Relaxed point defects in Sr4GeSiB4O14 (P-4)

Each is one defect in a periodic cell, named by the atoms that it adds and removes. Nearby atoms may have rearranged, and its site needn't be the most stable one. Unless it was free, the lattice is the bulk crystal's, which may come from another functional.

One interstitial Ge atom (B16Ge5O56Si4Sr16, charge +2), loosely relaxed in r2SCAN:
97
Lattice="-7.3191 -7.3191 0 7.3191 -7.3191 0 0 -7.3191 10.1774" pbc="T T T"
Ge -7.317 -7.383 0.091
B -2.323 -6.97 0.147
B -4.587 -8.433 0.203
B 4.591 -6.313 0.173
B 2.622 -8.135 0.333
O 3.079 -9.481 0.829
O -3.451 -7.493 0.806
O 3.643 -7.226 0.752
O -4.222 -9.733 0.888
O -1.174 -6.929 0.894
O 4.233 -4.933 0.876
O -5.838 -7.878 0.973
O 5.943 -6.73 0.987
O -3.35 -4.575 1.01
O 0.893 -12.147 1.167
O -1.084 -9.928 1.201
O 1.394 -7.824 1.189
O 1.066 -4.724 1.195
O -0.914 -2.44 1.191
Sr -1.211 -4.851 2.401
Sr 1.17 -9.862 2.512
Sr -6.121 -9.833 2.531
Sr -1.265 -12.146 2.591
Sr 4.83 -8.486 2.608
Sr 2.509 -6.077 2.642
Sr -2.495 -8.63 2.716
Sr 2.495 -13.527 2.783
O -2.594 -13.608 3.929
O -4.748 -8.4 3.931
O 2.585 -8.396 3.86
O -2.573 -6.318 3.864
O -0.606 -16.022 4.144
O 0.571 -5.944 4.126
O 0.559 -13.283 4.177
O 2.333 -11.525 4.197
O 4.93 -10.459 4.152
O -0.6 -8.751 4.157
O -4.994 -11.491 4.262
O -2.385 -10.504 4.278
O -0.064 -3.685 4.294
O -0.021 -11.002 4.384
B 0.917 -11.95 4.94
B 6.324 -10.043 4.87
B 0.883 -4.6 4.882
Si 3.648 -10.992 5.037
B -0.96 -10.062 4.96
Ge -0.03 -7.335 5.048
Ge -0.03 -14.666 5.132
B 4.601 -13.69 5.241
Si -3.694 -10.993 5.152
B 2.708 -8.335 5.222
B 2.698 -15.622 5.302
B -2.725 -13.705 5.291
O -3.68 -14.681 5.8
O 3.646 -14.639 5.813
O 4.165 -12.293 5.914
O 3.121 -9.709 5.934
O -3.197 -12.312 6.022
O -4.186 -9.679 6.028
O 1.349 -7.956 5.989
O -1.394 -6.735 6.02
O 1.366 -15.246 6.072
O -1.409 -14.052 6.082
O -1.065 -17.242 6.246
O 1.009 -12.063 6.304
O -6.408 -12.026 6.261
O -1.036 -9.919 6.325
Sr -5.019 -13.486 7.379
Sr 6.02 -12.104 7.522
Sr 1.185 -17.168 7.581
Sr -2.522 -15.892 7.589
Sr -1.227 -12.112 7.61
Sr 1.232 -9.852 7.57
Sr -2.436 -8.465 7.639
Sr 2.481 -13.408 7.652
O -4.677 -15.709 9.014
O 4.709 -13.594 8.978
O -4.469 -11.282 8.967
O -2.536 -13.705 9.115
O 0.369 -20.566 9.246
O -0.629 -16.039 9.222
O 2.145 -15.443 9.161
O 0.562 -13.2 9.206
O -0.446 -8.661 9.171
O -2.392 -17.73 9.292
O 2.39 -11.52 9.277
O -2.185 -10.243 9.349
O -0.083 -18.315 9.448
O 0.049 -10.948 9.455
B -1.045 -17.311 10.008
Ge 0.308 -14.742 10.038
Ge -4.386 -13.007 10.019
B 0.971 -11.919 10.005
B -0.834 -9.938 9.991
B 0.406 -19.411 10.095
Si 3.788 -17.946 10.133
Si 3.659 -11.001 10.164

One interstitial Ge atom (B16Ge5O56Si4Sr16, charge +3, atomic moments summing to 0.8 μB), loosely relaxed in r2SCAN:
97
Lattice="-7.3191 -7.3191 0 7.3191 -7.3191 0 0 -7.3191 10.1774" pbc="T T T"
Ge -0.033 -0.083 0.054
B -4.704 -8.456 0.194
B -2.351 -6.896 0.178
B 4.583 -6.291 0.168
B 2.631 -8.13 0.328
O 3.664 -7.231 0.745
O 3.076 -9.486 0.818
O -4.211 -9.675 0.865
O -3.543 -7.277 0.873
O -1.19 -6.977 0.863
O 4.214 -4.917 0.885
O 1.162 -12.231 1.03
O -5.882 -7.895 0.959
O 5.969 -6.678 0.965
O -3.365 -4.586 1.051
O -1.049 -9.967 1.208
O 1.401 -7.817 1.183
O 1.058 -4.719 1.193
O -0.955 -2.452 1.173
Sr -1.196 -4.867 2.427
Sr -6.134 -9.846 2.542
Sr 1.203 -9.845 2.536
Sr -1.26 -12.152 2.602
Sr 4.822 -8.477 2.624
Sr 2.514 -6.075 2.647
Sr -2.49 -8.622 2.685
Sr 2.519 -13.554 2.909
O -2.583 -13.599 3.924
O -4.737 -8.437 3.938
O 2.592 -8.392 3.86
O -2.547 -6.332 3.872
O -0.603 -16.022 4.143
O -0.604 -8.741 4.148
O 0.575 -5.943 4.13
O 0.538 -13.274 4.192
O 2.326 -11.513 4.205
O 4.931 -10.456 4.158
O -4.997 -11.489 4.261
O -2.388 -10.491 4.264
O -0.065 -3.687 4.302
O -0.024 -10.991 4.381
B 0.905 -11.936 4.95
B -0.967 -10.047 4.95
B 6.323 -10.042 4.87
B 0.89 -4.6 4.886
Si 3.647 -10.985 5.043
Ge -0.029 -7.333 5.049
Ge -0.034 -14.672 5.141
Si -3.691 -10.988 5.14
B 4.615 -13.698 5.249
B 2.711 -8.328 5.223
B 2.704 -15.638 5.311
B -2.721 -13.699 5.285
O -3.67 -14.678 5.796
O 3.639 -14.635 5.808
O 4.17 -12.292 5.907
O 3.129 -9.7 5.943
O -3.187 -12.306 6.01
O -4.182 -9.685 6.04
O 1.357 -7.948 5.987
O -1.393 -6.742 6.028
O 1.367 -15.252 6.073
O -1.411 -14.056 6.091
O -1.065 -17.236 6.248
O -6.398 -12.023 6.267
O 0.998 -12.05 6.311
O -1.043 -9.908 6.316
Sr -4.99 -13.473 7.365
Sr 6.023 -12.111 7.502
Sr 1.166 -17.174 7.566
Sr -2.514 -15.894 7.589
Sr 2.488 -13.392 7.643
Sr -1.221 -12.105 7.592
Sr 1.22 -9.844 7.552
Sr -2.452 -8.453 7.625
O -4.703 -15.639 9.022
O 4.713 -13.569 8.978
O -4.51 -11.401 9.035
O 0.456 -20.623 9.19
O -0.607 -16.08 9.216
O 2.149 -15.445 9.156
O -2.636 -13.63 9.153
O 0.55 -13.208 9.207
O -0.486 -8.683 9.152
O -2.382 -17.727 9.304
O 2.382 -11.495 9.278
O -2.221 -10.283 9.322
O 0.036 -10.955 9.446
O -0.087 -18.38 9.462
B 0.495 -19.461 10.02
B -1.039 -17.34 10.014
Ge 0.326 -14.769 10.01
B 0.954 -11.919 10.007
B -0.861 -9.961 9.978
Ge -4.38 -13.009 10.126
Si 3.78 -17.967 10.152
Si 3.656 -10.989 10.161

One interstitial Ge atom (B16Ge5O56Si4Sr16, charge +1, atomic moments summing to 0.7 μB), loosely relaxed in r2SCAN:
97
Lattice="-7.3191 -7.3191 0 7.3191 -7.3191 0 0 -7.3191 10.1774" pbc="T T T"
B -2.224 -6.937 0.112
B -4.497 -8.457 0.184
B 4.514 -6.289 0.158
B 2.583 -8.172 0.333
Ge -0.013 -14.706 0.397
O 3.566 -7.244 0.715
O 3.058 -9.517 0.801
O -3.32 -7.476 0.767
O -4.118 -9.738 0.878
O -1.086 -6.877 0.867
O 5.732 -6.582 0.919
O 4.103 -4.919 0.887
O -5.593 -7.931 0.962
O -3.34 -4.603 0.99
O 0.912 -12.134 1.207
O -1.082 -9.947 1.198
O 1.363 -7.868 1.192
O 1.063 -4.713 1.172
O -0.975 -2.542 1.234
Sr -1.212 -4.849 2.39
Sr 1.181 -9.883 2.51
Sr -6.103 -9.836 2.484
Sr -1.307 -12.143 2.561
Sr 4.822 -8.461 2.571
Sr 2.493 -6.075 2.619
Sr -2.499 -8.625 2.7
Sr 2.483 -13.542 2.771
O -2.608 -13.6 3.935
O 2.595 -8.396 3.862
O -2.583 -6.321 3.872
O -4.749 -8.41 3.95
O -0.621 -16.022 4.145
O -0.605 -8.741 4.142
O 0.564 -5.942 4.109
O 0.558 -13.266 4.198
O 2.329 -11.522 4.195
O 4.925 -10.455 4.151
O -4.995 -11.487 4.253
O -2.395 -10.491 4.281
O -0.056 -3.675 4.275
O -0.04 -10.996 4.381
B 0.907 -11.929 4.946
B 6.322 -10.05 4.862
B 0.884 -4.596 4.866
Si 3.643 -10.988 5.039
B -0.967 -10.043 4.955
Ge -0.031 -7.329 5.039
Ge -0.035 -14.666 5.132
B 4.597 -13.688 5.25
Si -3.702 -10.989 5.151
B 2.714 -8.337 5.224
B 2.703 -15.632 5.319
B -2.736 -13.698 5.295
O -3.684 -14.677 5.812
O 3.652 -14.647 5.829
O 4.172 -12.286 5.913
O 3.119 -9.703 5.939
O -3.204 -12.305 6.024
O -4.191 -9.681 6.041
O 1.345 -7.951 5.986
O -1.388 -6.725 6.021
O 1.357 -15.248 6.084
O -1.412 -14.043 6.083
O -1.062 -17.271 6.24
O -6.409 -12.038 6.244
O 0.998 -12.017 6.31
O -1.04 -9.88 6.319
Sr -5.043 -13.487 7.408
Sr 1.171 -17.204 7.574
Sr -2.491 -15.903 7.597
Sr 2.469 -13.383 7.628
Sr -1.223 -12.079 7.595
Sr 6.026 -12.133 7.567
Sr 1.225 -9.802 7.622
Sr -2.391 -8.415 7.696
O 4.578 -13.543 8.941
O -4.477 -11.31 8.932
O -4.56 -15.742 8.98
O -2.469 -13.678 9.081
O -0.637 -16.056 9.22
O 2.08 -15.461 9.156
O 0.58 -13.188 9.18
O 2.368 -11.464 9.233
O 0.36 -20.626 9.341
O -2.356 -17.786 9.267
O -2.205 -10.235 9.343
O -0.449 -8.627 9.325
O -0.043 -18.336 9.465
O 0.024 -10.941 9.451
B -1.027 -17.342 10.005
Ge 0.344 -14.755 9.989
Ge -4.344 -13.088 10.026
B 0.955 -11.904 9.985
B -0.851 -9.918 10.017
B 0.428 -19.455 10.124
Si 3.767 -17.986 10.106
Si 3.657 -11.003 10.122

O in place of one Sr atom (B16Ge4O57Si4Sr15, charge +2), loosely relaxed in r2SCAN:
96
Lattice="-7.3191 -7.3191 0 7.3191 -7.3191 0 0 -7.3191 10.1774" pbc="T T T"
B -4.897 -8.662 0.04
B -2.384 -6.002 0.04
B 2.733 -8.283 0.165
B 4.629 -6.384 0.163
O 3.68 -7.331 0.716
O -4.185 -9.677 0.797
O -5.874 -8.009 0.826
O -3.02 -4.949 0.753
O 3.156 -9.696 0.863
O -1.45 -6.734 0.862
O 5.971 -6.742 0.944
O 4.206 -4.968 0.882
O 1.391 -7.923 0.965
O 1.04 -12.049 1.152
O -1.045 -9.897 1.181
O 1.021 -4.734 1.187
O -1.02 -2.579 1.159
Sr -1.167 -12.156 2.505
Sr 1.244 -9.862 2.506
Sr -6.138 -9.829 2.52
Sr -1.202 -4.802 2.521
O 2.197 -13.088 2.636
Sr -2.513 -8.513 2.586
Sr 4.828 -8.526 2.592
Sr 2.518 -6.127 2.586
O -4.302 -6.632 2.676
O -2.562 -13.613 3.867
O -4.677 -8.457 3.913
O 2.605 -8.373 3.875
O -2.486 -6.339 3.915
O -0.566 -16.037 4.121
O 0.608 -13.257 4.14
O -0.585 -8.707 4.095
O 0.602 -5.946 4.119
O -4.945 -11.497 4.183
O 2.362 -11.481 4.246
O -2.353 -10.451 4.172
O 4.978 -10.475 4.191
O 0.013 -10.993 4.35
O 0.013 -3.676 4.345
B 0.999 -11.935 4.894
B -0.946 -10.035 4.878
B 6.383 -10.046 4.902
B 0.973 -4.62 4.897
Ge 0.027 -14.657 5.07
Si -3.641 -10.986 5.057
Si 3.692 -10.99 5.085
Ge 0.024 -7.341 5.057
B -2.69 -13.697 5.231
B 2.738 -8.281 5.238
B 2.736 -15.615 5.305
B 4.622 -13.688 5.303
O -3.635 -14.649 5.796
O 3.665 -14.637 5.817
O -3.119 -12.279 5.939
O 4.215 -12.301 5.948
O 1.406 -15.255 6.022
O -1.358 -14.062 6.016
O -4.161 -9.687 5.955
O 3.179 -9.694 5.968
O 1.403 -7.923 6.016
O -1.36 -6.739 6.018
O -1.031 -9.889 6.248
O -1.016 -17.239 6.27
O -6.258 -12.065 6.266
O 1.06 -12.078 6.272
Sr -1.173 -12.106 7.475
Sr 1.199 -9.862 7.483
Sr 1.215 -17.161 7.557
Sr -2.456 -15.868 7.62
Sr -4.797 -13.434 7.602
Sr 6.151 -12.146 7.557
Sr 2.509 -13.458 7.687
Sr -2.482 -8.514 7.663
O -4.676 -15.738 8.942
O -2.57 -13.588 8.94
O 2.579 -15.69 8.978
O 4.768 -13.602 8.975
O 0.656 -20.598 9.203
O -0.582 -16.046 9.209
O 0.566 -13.271 9.227
O -2.347 -10.438 9.238
O -0.543 -8.703 9.189
O 2.389 -18.846 9.27
O -2.334 -17.8 9.269
O 2.376 -11.515 9.281
O 0.011 -10.988 9.411
O 0.028 -18.323 9.451
B 1.013 -19.275 9.935
B -0.94 -17.371 9.995
B 0.94 -11.939 9.998
B -0.926 -10.026 9.97
Si 3.704 -11.044 10.123
Si -3.644 -10.937 10.111
Ge 0.004 -7.313 10.143
Ge 0.039 -14.688 10.153

O in place of one Sr atom (B16Ge4O57Si4Sr15, charge -2), relaxed in r2SCAN:
96
Lattice="-7.3191 -7.3191 0 7.3191 -7.3191 0 0 -7.3191 10.1774" pbc="T T T"
Si -3.663 -10.922 0.012
Ge -0.029 -7.298 0.012
B -4.729 -8.244 0.137
B -2.708 -6.21 0.121
B 2.681 -8.235 0.179
B 4.593 -6.335 0.184
O -3.816 -7.117 0.645
O 3.63 -7.272 0.747
O -2.998 -4.869 0.704
O 3.142 -9.65 0.84
O -6.011 -8.019 0.826
O -4.176 -9.597 0.858
O -1.437 -6.724 0.933
O 5.907 -6.708 0.938
O 4.173 -4.887 0.919
O 1.353 -7.902 0.968
O 0.939 -12.023 1.156
O -1.039 -9.869 1.187
O 0.97 -4.673 1.21
O -1.06 -2.541 1.168
O -4.059 -6.783 2.067
Sr -1.145 -12.153 2.514
Sr 1.247 -9.937 2.49
Sr -6.129 -9.753 2.505
Sr 2.492 -6.014 2.537
Sr -1.352 -4.825 2.508
Sr -2.59 -8.502 2.636
Sr 4.791 -8.536 2.595
O -2.544 -13.682 3.848
O 2.515 -8.242 3.797
O -0.574 -16.021 4.111
O 0.658 -13.274 4.109
O -0.554 -8.798 4.113
O -4.719 -8.587 4.053
O -1.943 -6.559 4.148
O 0.656 -5.919 4.129
O -4.943 -11.488 4.282
O 2.388 -11.473 4.342
O -2.37 -10.495 4.263
O 4.924 -10.431 4.279
O -0.024 -3.673 4.324
O 0.015 -11.04 4.363
B 1.02 -11.982 4.903
B -0.917 -10.067 4.913
B 6.384 -10.027 4.915
Ge -0.238 -7.249 4.945
B 0.963 -4.608 4.91
Ge -0.007 -14.603 5.03
B 2.483 -7.867 5.079
B 2.608 -15.285 5.194
B -2.687 -13.719 5.228
Si 3.704 -11.07 5.225
Si -3.622 -11.04 5.198
B -2.515 -6.447 5.436
O -3.722 -14.689 5.751
O 3.684 -14.654 5.81
O -3.068 -12.443 5.9
O 4.363 -12.441 5.888
O 1.307 -7.813 5.873
O 1.41 -15.125 6.023
O -1.402 -14.136 6.024
O -0.95 -17.19 6.279
O -6.339 -12.058 6.285
O 1.004 -12.14 6.298
O -0.981 -9.925 6.286
O -1.318 -6.861 6.338
O -3.99 -10.099 6.424
O 3.354 -10.148 6.47
Sr -1.193 -12.128 7.546
Sr 1.222 -9.781 7.499
Sr 1.253 -17.127 7.56
Sr -2.525 -15.867 7.635
Sr 6.115 -12.08 7.599
Sr -4.818 -13.381 7.674
Sr 2.523 -13.369 7.716
Sr -2.538 -8.575 7.664
O -4.729 -15.625 8.937
O -2.569 -13.614 8.924
O 2.547 -15.597 8.988
O 4.703 -13.538 9
O 0.55 -20.532 9.2
O 2.415 -18.761 9.2
O -0.608 -15.984 9.215
O -0.625 -8.652 9.184
O -2.369 -17.743 9.305
O 0.582 -13.226 9.252
O 2.349 -11.468 9.343
O -2.332 -10.377 9.256
O -0.015 -18.246 9.405
O 0.004 -10.927 9.414
B 0.821 -19.244 10.017
B -0.969 -17.304 9.998
B 0.928 -11.868 10.012
B -0.976 -9.983 9.967
Ge 7.285 -14.605 10.146
Si -3.652 -10.923 10.088

O in place of one Sr atom (B16Ge4O57Si4Sr15, charge +1, atomic moments summing to 0.8 μB), loosely relaxed in r2SCAN:
96
Lattice="-7.3191 -7.3191 0 7.3191 -7.3191 0 0 -7.3191 10.1774" pbc="T T T"
B -4.926 -8.68 0.036
B -2.362 -5.981 0.038
B 2.725 -8.276 0.179
B 4.617 -6.377 0.177
O 3.672 -7.327 0.735
O -2.959 -4.903 0.723
O -4.205 -9.673 0.796
O -5.933 -8.056 0.797
O 3.15 -9.697 0.869
O -1.441 -6.718 0.863
O 4.193 -4.96 0.899
O 1.385 -7.92 0.983
O 5.964 -6.731 0.951
O 0.953 -11.983 1.12
O -1.036 -2.565 1.142
O -1.046 -9.899 1.197
O 1.021 -4.734 1.19
O -4.308 -6.605 2.13
O 2.3 -12.978 2.341
Sr -1.188 -12.154 2.553
Sr -6.128 -9.809 2.562
Sr 1.242 -9.848 2.554
Sr 4.834 -8.539 2.603
Sr 2.51 -6.121 2.607
Sr -1.217 -4.814 2.564
Sr -2.565 -8.459 2.671
O -2.574 -13.627 3.878
O -4.677 -8.529 3.937
O 2.621 -8.372 3.883
O -2.367 -6.354 3.956
O -0.571 -16.035 4.141
O 0.617 -13.258 4.117
O -0.576 -8.714 4.122
O -4.944 -11.512 4.225
O 2.364 -11.485 4.246
O -2.355 -10.461 4.199
O 4.976 -10.473 4.204
O 0.62 -5.948 4.159
O 0.014 -10.996 4.356
O 0.015 -3.676 4.369
B 1.015 -11.973 4.873
B -0.935 -10.045 4.894
B 6.38 -10.04 4.916
B 0.98 -4.622 4.923
Ge 0.054 -14.632 5.057
Si -3.641 -10.982 5.096
Si 3.68 -11.009 5.086
Ge -0.005 -7.332 5.089
B -2.683 -13.706 5.248
B 2.745 -15.627 5.275
B 4.664 -13.716 5.288
B 2.737 -8.289 5.252
O -3.635 -14.656 5.81
O 3.687 -14.657 5.806
O 1.413 -15.251 6.031
O -1.356 -14.076 6.016
O -3.111 -12.298 5.951
O 4.221 -12.304 5.961
O -4.136 -9.728 6.044
O 3.186 -9.7 5.977
O 1.407 -7.932 6.015
O -1.334 -6.775 6.128
O -1.019 -17.24 6.287
O -6.265 -12.058 6.299
O 1.058 -12.098 6.269
O -1.019 -9.907 6.266
Sr 1.209 -17.144 7.547
Sr -1.156 -12.113 7.469
Sr 1.199 -9.883 7.469
Sr -2.46 -15.87 7.621
Sr -4.799 -13.449 7.6
Sr 6.128 -12.135 7.554
Sr -2.487 -8.523 7.645
Sr 2.511 -13.453 7.652
O -4.686 -15.739 8.94
O -2.57 -13.591 8.942
O 2.566 -15.682 8.995
O 4.758 -13.597 8.992
O 0.657 -20.598 9.205
O -0.591 -16.04 9.225
O 0.574 -13.274 9.231
O -2.361 -10.424 9.208
O -0.559 -8.704 9.164
O 2.384 -18.855 9.288
O -2.341 -17.793 9.287
O 2.377 -11.518 9.283
O 0.018 -18.312 9.438
O 0.006 -10.99 9.41
B 1.005 -19.266 9.885
B -0.955 -17.358 10.011
B 0.937 -11.94 10.002
B -0.928 -10.021 9.96
Si 3.693 -11.039 10.136
Si -3.634 -10.917 10.102
Ge -0.03 -7.32 10.126
Ge 0.04 -14.682 10.164

O in place of one Sr atom (B16Ge4O57Si4Sr15, charge -1, atomic moments summing to 0.8 μB), loosely relaxed in r2SCAN:
96
Lattice="-7.3191 -7.3191 0 7.3191 -7.3191 0 0 -7.3191 10.1774" pbc="T T T"
Ge -0.014 -7.321 0.026
B -4.818 -8.452 0.108
B -2.612 -6.134 0.139
B 2.699 -8.256 0.191
B 4.591 -6.347 0.191
O -3.873 -7.068 0.731
O -2.955 -4.849 0.736
O -4.18 -9.62 0.838
O -6.038 -8.124 0.789
O 3.632 -7.284 0.753
O 3.154 -9.653 0.859
O -1.447 -6.725 0.935
O 5.918 -6.725 0.945
O 4.179 -4.915 0.916
O 1.357 -7.916 0.988
O 1.016 -12.04 1.178
O -1.064 -9.866 1.205
O 1.004 -4.699 1.218
O -1.076 -2.543 1.156
O -4.34 -6.609 1.915
Sr -1.124 -12.155 2.509
Sr 1.263 -9.927 2.506
Sr -1.271 -4.8 2.543
Sr -6.13 -9.78 2.551
Sr 4.817 -8.518 2.609
Sr 2.496 -6.082 2.6
Sr -2.589 -8.433 2.683
O -2.575 -13.606 3.878
O 2.597 -8.346 3.878
O -4.682 -8.551 3.983
O -2.228 -6.4 4.043
O 0.645 -13.264 4.119
O -0.577 -8.728 4.135
O -0.58 -16.018 4.155
O -4.947 -11.503 4.244
O -2.358 -10.463 4.209
O 4.96 -10.459 4.231
O 0.623 -5.934 4.172
O 2.378 -11.505 4.26
O 0.023 -11.001 4.362
O 0.004 -3.666 4.368
B 1.036 -11.981 4.877
B -0.921 -10.053 4.905
B 6.373 -10.032 4.928
B 0.971 -4.608 4.934
Ge 0.055 -14.613 5.065
Si -3.64 -10.973 5.113
Si 3.669 -11.011 5.126
Ge -0.074 -7.305 5.07
B 2.656 -8.158 5.224
B 2.733 -15.611 5.299
B -2.688 -13.675 5.252
B 4.688 -13.71 5.348
O 3.682 -14.65 5.832
O -3.67 -14.621 5.806
O -1.369 -14.07 6.019
O -3.105 -12.296 5.959
O 4.247 -12.327 5.967
O 1.381 -7.902 5.982
O 1.405 -15.242 6.056
O 3.2 -9.763 6.072
O -4.129 -9.747 6.095
O -1.319 -6.792 6.228
O -1.013 -17.228 6.298
O 1.052 -12.103 6.283
O -6.277 -12.044 6.308
O -1.021 -9.917 6.279
Sr -1.172 -12.129 7.54
Sr 1.202 -9.845 7.509
Sr 1.207 -17.139 7.594
Sr -2.495 -15.856 7.639
Sr 6.125 -12.111 7.607
Sr -4.813 -13.421 7.68
Sr 2.502 -13.432 7.688
Sr -2.511 -8.52 7.665
O -4.706 -15.703 8.935
O 2.556 -15.642 9.001
O -2.573 -13.606 8.958
O 4.714 -13.567 9.004
O 0.59 -20.567 9.211
O -0.606 -16.001 9.232
O -2.366 -10.395 9.214
O -0.619 -8.678 9.167
O 2.384 -18.799 9.271
O -2.371 -17.767 9.288
O 0.576 -13.247 9.265
O 2.356 -11.487 9.321
O -0.004 -18.271 9.447
O -0.006 -10.956 9.431
B 0.936 -19.229 10.025
B -0.956 -17.327 10.022
B 0.929 -11.9 10.024
B -0.966 -9.992 9.966
Ge 7.272 -14.621 10.133
Si -3.643 -10.915 10.111
Si -3.651 -18.288 10.173

O in place of one Sr atom (B16Ge4O57Si4Sr15, charge -3, atomic moments summing to 0.9 μB), relaxed in r2SCAN:
96
Lattice="-7.3191 -7.3191 0 7.3191 -7.3191 0 0 -7.3191 10.1774" pbc="T T T"
B -4.754 -7.87 0.028
Ge 0.007 -7.376 0.014
Si -3.631 -11.068 0.139
B 2.715 -8.336 0.143
B -2.706 -6.337 0.089
B 4.604 -6.433 0.176
O -3.714 -7.248 0.647
O 3.119 -9.741 0.715
O 3.663 -7.408 0.734
O -3.004 -4.963 0.651
O -5.929 -7.936 0.843
O -1.397 -6.784 0.919
O 4.249 -5.128 0.857
O 1.376 -8.003 0.96
O 5.931 -6.828 0.972
O -0.941 -2.519 1.136
O 0.842 -12.178 1.161
O -1.01 -9.924 1.209
O 1 -4.795 1.208
O -4.03 -10.059 1.287
Sr -1.282 -4.844 2.439
Sr 1.342 -10.074 2.484
Sr -6.069 -9.809 2.507
Sr -1.238 -12.189 2.574
Sr 4.819 -8.634 2.608
Sr -2.631 -8.455 2.579
Sr 2.491 -6.17 2.595
O 4.014 -10.924 3.19
O 2.494 -8.371 3.838
O -2.599 -13.761 3.868
O -4.744 -8.348 3.938
O -2.286 -6.401 3.934
O -0.41 -16.032 4.123
O 0.44 -13.261 4.144
O -0.655 -8.737 4.111
O 0.594 -5.961 4.121
O -2.419 -10.49 4.229
O -4.985 -11.519 4.264
O 2.178 -11.699 4.375
O -0.054 -10.991 4.368
O -0.068 -3.71 4.358
O 5.065 -10.009 4.729
Si 3.615 -11.001 4.826
B 0.896 -12.011 4.938
B -0.985 -10.044 4.898
B 0.921 -4.642 4.904
B -0.824 -17.268 5.001
Ge -0.081 -7.337 5.036
B 2.594 -15.168 5.144
Ge -0.034 -14.622 5.099
B -2.762 -13.8 5.247
B 4.7 -13.622 5.244
Si -3.656 -11.06 5.163
B 2.625 -8.372 5.22
O -3.715 -14.759 5.799
O 3.652 -14.532 5.787
O 4.292 -12.232 5.79
O 2.953 -9.767 5.836
O -3.116 -12.462 5.879
O 1.432 -15.104 6.03
O 1.304 -7.933 5.995
O -1.44 -14.182 6.075
O -1.363 -6.757 6.135
O -6.361 -12.11 6.276
O -4.006 -10.031 6.313
O -1.033 -9.904 6.278
O -0.722 -17.102 6.39
O 0.87 -12.16 6.353
Sr 6.089 -12.1 7.515
Sr 1.172 -9.862 7.518
Sr 1.34 -17.175 7.619
Sr -2.512 -15.916 7.631
Sr -4.845 -13.421 7.589
Sr -1.27 -12.156 7.556
Sr -2.528 -8.546 7.605
Sr 2.511 -13.384 7.693
O -4.793 -15.578 8.915
O 2.559 -15.59 8.947
O -2.531 -13.727 8.887
O -4.649 -11.455 8.92
O 4.765 -13.659 8.973
O -0.536 -8.724 9.114
O 0.471 -20.61 9.205
O -0.603 -16.069 9.231
O 0.61 -13.307 9.243
O -2.233 -10.38 9.264
O -0.066 -18.349 9.418
O -2.413 -17.782 9.354
O 2.395 -11.521 9.37
O 0.038 -11.023 9.419
B -0.917 -10.04 9.941
B -0.99 -17.34 10.024
B 0.963 -11.964 10.018
Si -3.584 -10.996 9.998
B 0.525 -19.43 10.074
Ge -0.06 -7.401 10.164

O in place of one Si atom (B16Ge4O57Si3Sr16, charge +2), relaxed in r2SCAN:
96
Lattice="-7.3191 -7.3191 0 7.3191 -7.3191 0 0 -7.3191 10.1774" pbc="T T T"
B 2.583 -7.852 0.01
Si 3.627 -3.682 0
Ge 0.014 -14.603 0.066
B -4.623 -8.358 0.189
B -2.699 -6.44 0.222
B 4.648 -6.314 0.171
O -3.593 -7.481 0.705
O 3.643 -7.294 0.699
O 3.472 -10.069 0.926
O -4.251 -9.745 0.893
O 1.415 -7.891 0.858
O 4.204 -4.962 0.864
O -5.923 -7.922 0.979
O -1.339 -6.829 1
O 5.916 -6.735 0.978
O -3.084 -5.248 0.97
O 0.951 -12.119 1.207
O -1.049 -9.88 1.189
O 1.072 -4.785 1.182
O -0.877 -2.539 1.247
Sr -1.229 -12.115 2.532
Sr 1.236 -9.832 2.465
Sr -1.16 -4.831 2.491
Sr 2.502 -13.454 2.597
Sr -6.049 -9.829 2.601
Sr -2.504 -8.532 2.644
Sr 4.852 -8.49 2.615
Sr 2.531 -6.1 2.653
O -2.573 -13.594 3.906
O 2.599 -8.355 3.865
O -4.71 -8.341 3.909
O -2.555 -6.287 3.881
O -0.579 -16.007 4.136
O 0.581 -13.235 4.122
O -0.578 -8.694 4.138
O -4.944 -11.489 4.237
O 2.367 -11.491 4.174
O -2.356 -10.449 4.236
O 4.969 -10.437 4.175
O 0.609 -5.922 4.15
O 0.013 -10.946 4.34
O -0.003 -3.658 4.378
B 0.948 -11.91 4.884
B -0.951 -10.014 4.918
B 6.353 -10.02 4.899
B 0.958 -4.602 4.932
Si 3.668 -10.964 5.048
Ge -0.001 -14.614 5.079
Si -3.651 -10.964 5.123
Ge 0.013 -7.313 5.082
B 4.627 -13.678 5.249
B 2.717 -8.266 5.247
B 2.729 -15.574 5.277
B -2.711 -13.672 5.279
O -3.671 -14.617 5.817
O 3.69 -14.634 5.823
O 4.188 -12.262 5.929
O 3.148 -9.673 5.94
O 1.394 -15.185 6.025
O -3.127 -12.267 5.994
O -4.178 -9.663 6
O 1.394 -7.909 6.022
O -1.372 -6.728 6.031
O -1.379 -14.042 6.05
O -1.064 -17.201 6.273
O -6.281 -12.045 6.303
O 1.021 -12.034 6.257
O -1.034 -9.89 6.298
Sr 1.154 -17.09 7.513
Sr 6.097 -12.134 7.507
Sr 1.22 -9.831 7.514
Sr -2.541 -15.836 7.649
Sr 2.515 -13.365 7.576
Sr -1.203 -12.138 7.568
Sr -4.819 -13.39 7.711
Sr -2.479 -8.483 7.687
O 2.552 -15.523 8.91
O -4.767 -15.727 8.993
O -2.548 -13.617 9.018
O 4.773 -13.584 8.981
O 0.556 -20.612 9.22
O -0.588 -16.063 9.198
O 0.586 -13.268 9.202
O -2.797 -10.571 9.221
O 1.939 -18.649 9.278
O -2.418 -17.722 9.308
O 2.354 -11.546 9.283
O -0.525 -8.725 9.304
O -0.197 -18.4 9.458
O 0.014 -10.977 9.467
B 0.845 -19.283 10.012
B -1.047 -17.318 9.996
B 0.999 -11.985 9.995
Ge -0.04 -14.651 10.131
B -0.517 -9.896 10.149
O -3.63 -10.954 10.159
